Relaxed surfaces of Na2ThCl2Br4 (P42/mnm)

Miller indices refer to the conventional cell with roughly a = 6.7 Å, c = 12.8 Å. A slab's termination, or an adsorbate's site, needn't be the most stable one. Unless it was free, the lattice is the bulk crystal's, which may come from another functional.

A (001) slab (8 Br, 4 Cl, 4 Na and 2 Th atoms), relaxed in r2SCAN+rVV10:
18
Lattice="6.702 0 0 0 6.702 0 0 0 26.1797" pbc="T T F"
Br 5.328 1.374 7.771
Br 1.374 5.328 7.771
Na 3.351 3.351 8.173
Th 0 0 9.829
Cl 1.914 1.914 9.963
Cl 4.788 4.788 9.963
Br 5.361 1.341 11.953
Na 3.351 3.351 11.966
Br 1.341 5.361 11.953
Na 0 0 14.213
Br 2.01 2.01 14.226
Br 4.692 4.692 14.226
Cl 5.265 1.437 16.217
Cl 1.437 5.265 16.217
Th 3.351 3.351 16.351
Na 0 0 18.006
Br 1.977 1.977 18.409
Br 4.725 4.725 18.409

A (101) slab (16 Br, 8 Cl, 8 Na and 4 Th atoms), relaxed in r2SCAN+rVV10 with the first 12 atoms held:
36
Lattice="6.702 0 0 0 14.3647 0 0 0 25.8911" pbc="T T F"
Cl 1.435 0.035 11.676
Cl 1.916 7.217 11.676
Na 3.351 4.817 12.033
Na 0 11.999 12.033
Br 4.697 2.161 12.153
Br 5.356 9.344 12.153
Br 1.346 3.751 13.738
Br 2.005 10.934 13.738
Na 0 1.096 13.858
Na 3.351 8.278 13.858
Cl 4.786 5.878 14.215
Cl 5.267 13.06 14.215
Br 1.345 6.851 7.81
Br 2.006 14.033 7.81
Cl 5.006 2.086 8.217
Na 6.485 4.348 8.155
Cl 5.047 9.268 8.217
Na 3.568 11.53 8.155
Br 1.825 3.441 9.869
Br 1.526 10.623 9.869
Th 3.284 1.002 9.952
Th 0.067 8.184 9.952
Br 5.124 5.855 10.103
Br 4.929 13.038 10.103
Br 1.773 0.057 15.788
Br 1.578 7.24 15.788
Th 6.635 4.911 15.939
Th 3.418 12.093 15.939
Br 5.176 2.472 16.023
Br 4.877 9.654 16.023
Na 3.134 1.565 17.736
Cl 1.655 3.827 17.674
Na 0.217 8.747 17.736
Cl 1.696 11.009 17.674
Br 5.356 6.244 18.081
Br 4.696 13.426 18.081

A (110) slab (24 Br, 12 Cl, 12 Na and 6 Th atoms), relaxed in r2SCAN+rVV10:
54
Lattice="9.478 0 0 0 12.7054 0 0 0 30.5162" pbc="T T F"
Cl 0 0 7.991
Br 4.739 4.182 8.536
Br 4.739 8.523 8.536
Cl 1.989 6.353 10.293
Th 4.739 6.353 10.297
Cl 7.489 6.353 10.293
Na 0 4.376 10.46
Na 0 8.33 10.46
Th 0 0 10.559
Br 1.919 2.128 10.586
Br 7.559 2.128 10.586
Br 1.919 10.577 10.586
Br 7.559 10.577 10.586
Na 4.739 2.159 10.762
Na 4.739 10.547 10.762
Br 4.739 4.436 12.422
Br 4.739 8.269 12.422
Cl 4.739 0 12.535
Cl 0 0 13.295
Br 0 4.27 13.331
Br 0 8.436 13.331
Th 4.739 0 15.258
Na 0 1.976 15.258
Br 2.85 2.112 15.258
Br 6.628 2.112 15.258
Na 4.739 4.419 15.258
Th 0 6.353 15.258
Cl 2.7 6.353 15.258
Cl 6.778 6.353 15.258
Na 4.739 8.286 15.258
Br 2.85 10.593 15.258
Br 6.628 10.593 15.258
Na 0 10.73 15.258
Cl 0 0 17.221
Br 0 4.27 17.186
Br 0 8.436 17.186
Cl 4.739 0 17.981
Br 4.739 4.436 18.094
Br 4.739 8.269 18.094
Na 4.739 2.159 19.755
Na 4.739 10.547 19.755
Br 1.919 2.128 19.93
Br 7.559 2.128 19.93
Br 1.919 10.577 19.93
Br 7.559 10.577 19.93
Th 0 0 19.957
Na 0 4.376 20.056
Na 0 8.33 20.056
Cl 1.989 6.353 20.223
Th 4.739 6.353 20.22
Cl 7.489 6.353 20.223
Br 4.739 4.182 21.981
Br 4.739 8.523 21.981
Cl 0 0 22.525

A (211) slab (32 Br, 16 Cl, 16 Na and 8 Th atoms), relaxed in r2SCAN+rVV10 with the first 34 atoms held:
72
Lattice="14.3647 0 0 6.2537 13.6188 0 0 0 29.3743" pbc="T T F"
Na 14.532 1.572 12.219
Br 11.876 5.752 12.16
Na 10.476 8.382 12.219
Cl 9.415 10.988 12.395
Br 8.415 3.719 12.552
Cl 16.598 11.224 12.813
Br 15.597 4.043 13.126
Th 14.365 6.596 13.229
Th 10.309 13.406 13.229
Br 13.132 9.149 13.331
Cl 12.132 1.968 13.644
Br 5.95 9.474 13.906
Cl 4.949 2.204 14.062
Na 3.888 4.811 14.238
Na 14.198 11.62 14.238
Br 16.853 7.44 14.297
Br 1.567 0.267 14.503
Br 9.671 7.765 14.871
Br 8.749 0.592 15.077
Na 7.349 3.221 15.136
Na 17.659 10.031 15.136
Cl 6.289 5.828 15.312
Br 11.542 12.177 15.469
Cl 13.471 6.064 15.73
Br 18.724 12.502 16.043
Th 11.238 1.436 16.146
Th 7.182 8.245 16.146
Br 10.005 3.989 16.248
Cl 15.258 10.427 16.561
Br 2.823 4.313 16.823
Cl 8.076 10.663 16.98
Br 13.726 2.28 17.214
Na 11.071 6.46 17.155
Na 7.015 13.269 17.155
Cl 18.396 11.926 7.865
Br 5.882 6.16 8.067
Br 9.843 4.601 9.01
Cl 6.549 2.576 9.337
Br 14.899 10.987 9.283
Na 7.674 0.138 9.464
Na 3.374 6.547 9.607
Th 7.32 4.976 10.184
Br 10.338 0.759 10.26
Th 17.476 11.632 10.251
Br 4.372 9.068 10.385
Cl 15.276 6.993 10.756
Br 2.893 1.016 10.98
Cl 8.155 7.474 11.032
Na 6.998 10.008 11.298
Br 19.989 12.593 11.336
Na 10.893 3.218 11.443
Br 4.857 5.254 11.639
Br 12.805 12.933 11.942
Br 4.686 8.718 17.433
Br 6.38 2.778 17.736
Na 14.71 4.814 17.932
Br 11.868 9.058 18.039
Na 10.493 11.643 18.076
Cl 3.083 0.558 18.342
Br 8.345 7.016 18.395
Cl 10.327 1.039 18.618
Br 13.12 12.583 18.99
Br 15.265 7.273 19.114
Th 14.38 10.019 19.123
Th 3.918 3.056 19.19
Na 7.863 1.485 19.767
Na 17.929 7.894 19.91
Cl 4.689 5.456 20.038
Br 16.957 10.664 20.091
Br 15.76 3.431 20.364
Br 5.356 1.872 21.307
Cl 13.46 9.725 21.509

A (102) slab (24 Br, 12 Cl, 12 Na and 6 Th atoms), relaxed in r2SCAN+rVV10 with the first 30 atoms held:
54
Lattice="6.702 0 0 0 18.4687 0 0 0 32.0512" pbc="T T F"
Br 2.005 15.072 12.421
Th 0 8.741 12.568
Br 4.697 2.409 12.715
Br 1.346 11.164 13.169
Na 3.351 4.963 13.453
Cl 5.267 16.933 13.555
Cl 1.916 7.35 13.886
Na 0 0.852 13.988
Br 4.697 13.119 14.272
Br 1.346 3.406 14.726
Th 3.351 15.543 14.873
Br 5.356 9.211 15.02
Br 2.005 17.967 15.474
Na 0 11.765 15.758
Cl 4.786 5.267 15.86
Cl 1.435 14.153 16.191
Na 3.351 7.655 16.293
Br 5.356 1.453 16.577
Br 2.005 10.208 17.031
Th 0 3.877 17.178
Br 4.697 16.013 17.325
Br 1.346 6.3 17.779
Na 3.351 0.099 18.064
Cl 5.267 12.069 18.166
Cl 1.916 2.486 18.496
Na 0 14.457 18.598
Br 4.697 8.255 18.883
Br 1.346 17.011 19.336
Th 3.351 10.679 19.484
Br 5.356 4.347 19.631
Br 1.615 1.606 8.083
Cl 5.007 3.523 8.912
Na 6.58 5.603 9.598
Br 4.646 17.939 9.657
Br 1.322 8.222 10.13
Th 3.31 1.936 10.216
Br 1.873 4.295 11.034
Cl 4.919 10.252 11.246
Na 0.035 16.934 11.197
Cl 1.567 0.509 11.796
Na 3.457 12.39 11.843
Br 5.164 6.442 11.941
Br 1.813 12.977 20.11
Na 0.106 7.03 20.208
Cl 4.918 0.442 20.255
Cl 1.568 9.168 20.805
Na 3.386 2.485 20.855
Br 5.224 15.125 21.017
Th 6.661 17.484 21.836
Br 4.673 11.197 21.921
Br 1.295 1.48 22.394
Na 3.229 13.817 22.454
Cl 1.656 15.896 23.139
Br 4.966 17.813 23.968

A (311) slab (40 Br, 20 Cl, 20 Na and 10 Th atoms), relaxed in r2SCAN+rVV10 with the first 44 atoms held:
90
Lattice="14.3647 0 0 -4.9841 19.0044 0 0 0 29.4422" pbc="T T F"
Cl -1.822 14.742 12.141
Th 3.127 10.274 12.291
Cl 8.076 5.806 12.44
Br 4.694 3.824 12.578
Cl 5.36 14.911 12.59
Na -4.817 18.922 12.612
Br 1.894 12.781 12.784
Na 7.015 8.355 13.014
Br 11.876 4.057 13.195
Br 8.415 1.988 13.27
Th -0.929 17.003 13.336
Br 9.077 13.013 13.401
Br 5.615 10.944 13.476
Na 10.476 6.646 13.658
Br 1.233 2.22 13.888
Cl 12.132 0.09 14.081
Br -1.567 11.177 14.093
Na 2.96 15.083 14.059
Cl 9.415 9.195 14.231
Th 0 4.727 14.381
Cl 4.949 0.259 14.531
Cl 2.233 9.364 14.681
Na 6.421 13.375 14.703
Br -3.417 17.282 14.669
Br -1.233 7.234 14.874
Na 3.888 2.808 15.104
Br 3.765 17.514 15.286
Th 10.309 11.456 15.426
Br 0.304 15.445 15.361
Br 5.95 7.466 15.492
Br 2.488 5.397 15.567
Na 7.349 1.099 15.748
Br 7.486 15.678 15.978
Na -0.167 9.536 16.15
Br 9.671 5.63 16.184
Cl 4.021 13.547 16.172
Cl 6.289 3.648 16.322
Th 6.254 18.184 16.471
Cl -3.162 13.717 16.621
Cl -0.894 3.817 16.771
Na 3.294 7.828 16.793
Br 7.821 11.735 16.759
Br 10.005 1.687 16.965
Na -4.223 16.265 17.195
Cl 6.74 16.415 7.675
Br 3.428 15.114 9.102
Br 5.876 5.059 9.182
Na 2.493 17.867 9.559
Br 7.666 13.322 9.84
Br 9.698 3.352 9.891
Cl 6.355 1.286 10.022
Cl 3.99 11.171 10.033
Th 6.044 15.641 10.028
Br 5.06 18.311 10.612
Na 3.342 5.407 10.68
Br 8.502 16.901 11.042
Br 0.599 9.572 11.147
Th 7.197 3.54 11.158
Na 9.939 14.548 11.176
Br -2.134 18.499 11.276
Na -0.55 12.205 11.651
Br 4.401 7.739 11.819
Na 10.857 1.598 12.017
Cl 0.908 5.537 12.027
Br 1.544 16.725 11.995
Br 2.867 1.369 17.296
Br 11.478 9.887 17.446
Br 0.68 11.914 17.449
Th 7.11 5.891 17.6
Br 8.705 18.852 17.76
Na -0.712 14.484 17.877
Br 4.272 10.095 18.004
Br 1.34 18.768 18.019
Na 10.917 4.093 18.081
Na 0.607 2.26 18.586
Th 3.219 12.685 18.645
Cl 7.977 8.143 18.746
Cl -2.005 16.776 18.749
Cl 5.33 17.359 18.829
Br 4.607 6.133 18.857
Br 1.857 15.142 19.143
Na 6.823 10.545 19.157
Br 8.472 4.383 19.581
Th 4.025 0.205 19.683
Br 5.779 13.251 19.709
Na 2.911 17.618 20.064
Cl 4.962 2.51 20.331
Br 1.527 0.816 20.905
Cl 2.401 11.746 20.902
Br 0.501 17.887 21.71

A (210) slab (32 Br, 16 Cl, 16 Na and 8 Th atoms), relaxed in r2SCAN+rVV10 with the first 36 atoms held:
72
Lattice="12.7054 0 0 0 14.9861 0 0 0 30.4858" pbc="T T F"
Cl 6.353 4.069 12.735
Br 2.104 4.189 12.775
Br 10.602 4.189 12.775
Cl 0 11.132 12.95
Br 4.249 11.092 13.07
Br 8.456 11.092 13.07
Th 0 5.994 13.377
Na 4.396 5.994 13.377
Na 8.309 5.994 13.377
Br 4.249 0.897 13.684
Br 8.456 0.897 13.684
Cl 0 0.857 13.804
Br 2.104 7.8 13.979
Br 10.602 7.8 13.979
Cl 6.353 7.92 14.019
Na 1.956 10.49 14.876
Th 6.353 10.49 14.876
Na 10.749 10.49 14.876
Cl 6.353 13.06 15.733
Br 2.104 13.181 15.773
Br 10.602 13.181 15.773
Cl 0 5.138 15.947
Br 4.249 5.098 16.068
Br 8.456 5.098 16.068
Th 0 0 16.375
Na 4.396 0 16.375
Na 8.309 0 16.375
Br 4.249 9.888 16.681
Br 8.456 9.888 16.681
Cl 0 9.848 16.802
Br 2.104 1.805 16.976
Br 10.602 1.805 16.976
Cl 6.353 1.926 17.016
Na 1.956 4.496 17.873
Th 6.353 4.496 17.873
Na 10.749 4.496 17.873
Cl 0 12.48 7.809
Br 2.3 10.147 9.879
Br 10.405 10.147 9.879
Br 4.287 2.094 10.029
Br 8.418 2.094 10.029
Th 0 11.748 10.274
Na 4.112 12.313 10.503
Na 8.593 12.313 10.503
Cl 0 6.82 10.937
Br 1.879 13.904 10.872
Cl 6.353 13.869 10.916
Br 10.827 13.904 10.872
Th 6.353 1.508 11.814
Na 2.095 1.478 11.98
Na 10.611 1.478 11.98
Br 2.156 7.195 18.619
Br 10.549 7.195 18.619
Cl 6.353 7.096 18.759
Br 4.409 13.607 18.834
Br 8.296 13.607 18.834
Cl 0 14.253 19.044
Th 0 8.916 19.374
Na 4.382 8.973 19.425
Na 8.324 8.973 19.425
Br 4.25 3.896 19.659
Br 8.456 3.896 19.659
Br 2.076 10.733 20.128
Br 10.629 10.733 20.128
Cl 6.353 10.616 20.425
Na 2.24 13.537 20.559
Na 10.465 13.537 20.559
Th 6.353 13.363 20.965
Cl 6.353 0.928 21.239
Cl 0 7.829 21.706
Br 4.121 13.058 22.684
Br 8.584 13.058 22.684
